Relaxed structures: FrTl3I4

One point defect at a time was put into FrTl3I4: Tl-on-I antisite (next to 1 Fr and 5 Tl); Tl vacancy (site 1 of 2); Tl vacancy (site 2 of 2). The perfect cell has 32 atoms. Its lattice was held, and the atoms relaxed.

A neutral Tl-on-I antisite (next to 1 Fr and 5 Tl) in FrTl3I4 (Cmmm), 32-atom cell, spin-polarized, relaxed in r2SCAN:
{"group": "Imm2", "cell": {"a": 10.35, "b": 20.503, "c": 14.563}, "sites": [["Fr", "2a", 0, 0, 0.9973], ["Fr", "2b", 0, 0.5, 0.0155], ["Fr", "4d", 0, 0.2473, 0.0014], ["I", "2a", 0, 0, 0.2579], ["I", "2a", 0, 0, 0.7369], ["I", "2b", 0, 0.5, 0.2782], ["I", "4d", 0, 0.2486, 0.7397], ["I", "4d", 0, 0.2575, 0.2609], ["I", "8e", 0.2246, 0.3764, 0.4991], ["I", "8e", 0.232, 0.1245, 0.4958], ["Tl", "2a", 0, 0, 0.4975], ["Tl", "2b", 0, 0.5, 0.5046], ["Tl", "2b", 0, 0.5, 0.7385], ["Tl", "4d", 0, 0.2484, 0.4976], ["Tl", "8e", 0.2434, 0.379, 0.7486], ["Tl", "8e", 0.2476, 0.1274, 0.7501]]}

A neutral Tl-on-I antisite (next to 1 Fr and 5 Tl) in FrTl3I4 (Cmmm), 32-atom cell, spin-polarized, relaxed in PBEsol:
{"group": "Imm2", "cell": {"a": 10.12, "b": 20.018, "c": 14.226}, "sites": [["Fr", "2a", 0, 0, 0.9986], ["Fr", "2b", 0, 0.5, 0.0101], ["Fr", "4d", 0, 0.2472, 0.0011], ["I", "2a", 0, 0, 0.2593], ["I", "2a", 0, 0, 0.738], ["I", "2b", 0, 0.5, 0.2763], ["I", "4d", 0, 0.2493, 0.7395], ["I", "4d", 0, 0.2554, 0.2609], ["I", "8e", 0.2241, 0.3765, 0.4996], ["I", "8e", 0.231, 0.1248, 0.4973], ["Tl", "2a", 0, 0, 0.4988], ["Tl", "2b", 0, 0.5, 0.505], ["Tl", "2b", 0, 0.5, 0.7335], ["Tl", "4d", 0, 0.2485, 0.4983], ["Tl", "8e", 0.2446, 0.3784, 0.7487], ["Tl", "8e", 0.2475, 0.1275, 0.7495]]}

A neutral Tl vacancy (site 1 of 2) in FrTl3I4 (Cmmm), 32-atom cell, spin-polarized, relaxed in r2SCAN:
{"group": "Immm", "cell": {"a": 10.35, "b": 14.563, "c": 20.503}, "sites": [["Fr", "2a", 0, 0, 0], ["Fr", "2c", 0, 0, 0.5], ["Fr", "4i", 0, 0, 0.2495], ["I", "4g", 0, 0.2596, 0], ["I", "4h", 0, 0.2616, 0.5], ["I", "8l", 0, 0.2653, 0.251], ["I", "8m", 0.2213, 0.5, 0.373], ["I", "8m", 0.2224, 0.5, 0.1282], ["Tl", "2d", 0, 0.5, 0], ["Tl", "4j", 0, 0.5, 0.254], ["Tl", "16o", 0.2421, 0.2561, 0.3782]]}

A neutral Tl vacancy (site 1 of 2) in FrTl3I4 (Cmmm), 32-atom cell, spin-polarized, relaxed in PBEsol:
{"group": "Immm", "cell": {"a": 10.12, "b": 14.226, "c": 20.018}, "sites": [["Fr", "2a", 0, 0, 0], ["Fr", "2c", 0, 0, 0.5], ["Fr", "4i", 0, 0, 0.2496], ["I", "4g", 0, 0.2605, 0], ["I", "4h", 0, 0.263, 0.5], ["I", "8l", 0, 0.2643, 0.2503], ["I", "8m", 0.2216, 0.5, 0.1273], ["I", "8m", 0.2217, 0.5, 0.3742], ["Tl", "2d", 0, 0.5, 0], ["Tl", "4j", 0, 0.5, 0.254], ["Tl", "16o", 0.2426, 0.256, 0.3778]]}

A neutral Tl vacancy (site 2 of 2) in FrTl3I4 (Cmmm), 32-atom cell, relaxed in r2SCAN:
{"group": "C2/m", "cell": {"a": 17.866, "b": 20.503, "c": 10.35, "beta": 125.4}, "sites": [["Fr", "8j", 0.2413, 0.122, 0.9959], ["I", "4i", 0.238, 0.5, 0.7048], ["I", "4i", 0.2498, 0.5, 0.2761], ["I", "8j", 0.0062, 0.3779, 0.2461], ["I", "8j", 0.0183, 0.1373, 0.2926], ["I", "8j", 0.2483, 0.251, 0.2689], ["Tl", "2b", 0, 0.5, 0], ["Tl", "2c", 0, 0, 0.5], ["Tl", "2d", 0, 0.5, 0.5], ["Tl", "4g", 0, 0.2494, 0], ["Tl", "4h", 0, 0.2568, 0.5], ["Tl", "8j", 0.2484, 0.3745, 0.4997]]}

A neutral Tl vacancy (site 2 of 2) in FrTl3I4 (Cmmm), 32-atom cell, relaxed in PBEsol:
{"group": "C2/m", "cell": {"a": 17.459, "b": 20.018, "c": 10.12, "beta": 125.43}, "sites": [["Fr", "8j", 0.2412, 0.1221, 0.4956], ["I", "4i", 0.2381, 0.5, 0.2058], ["I", "4i", 0.2492, 0.5, 0.7757], ["I", "8j", 0.0063, 0.3789, 0.7453], ["I", "8j", 0.018, 0.139, 0.7949], ["I", "8j", 0.2487, 0.2509, 0.7693], ["Tl", "2a", 0, 0, 0], ["Tl", "2b", 0, 0.5, 0], ["Tl", "2d", 0, 0.5, 0.5], ["Tl", "4g", 0, 0.2602, 0], ["Tl", "4h", 0, 0.2495, 0.5], ["Tl", "8j", 0.2485, 0.3743, 0.0001]]}
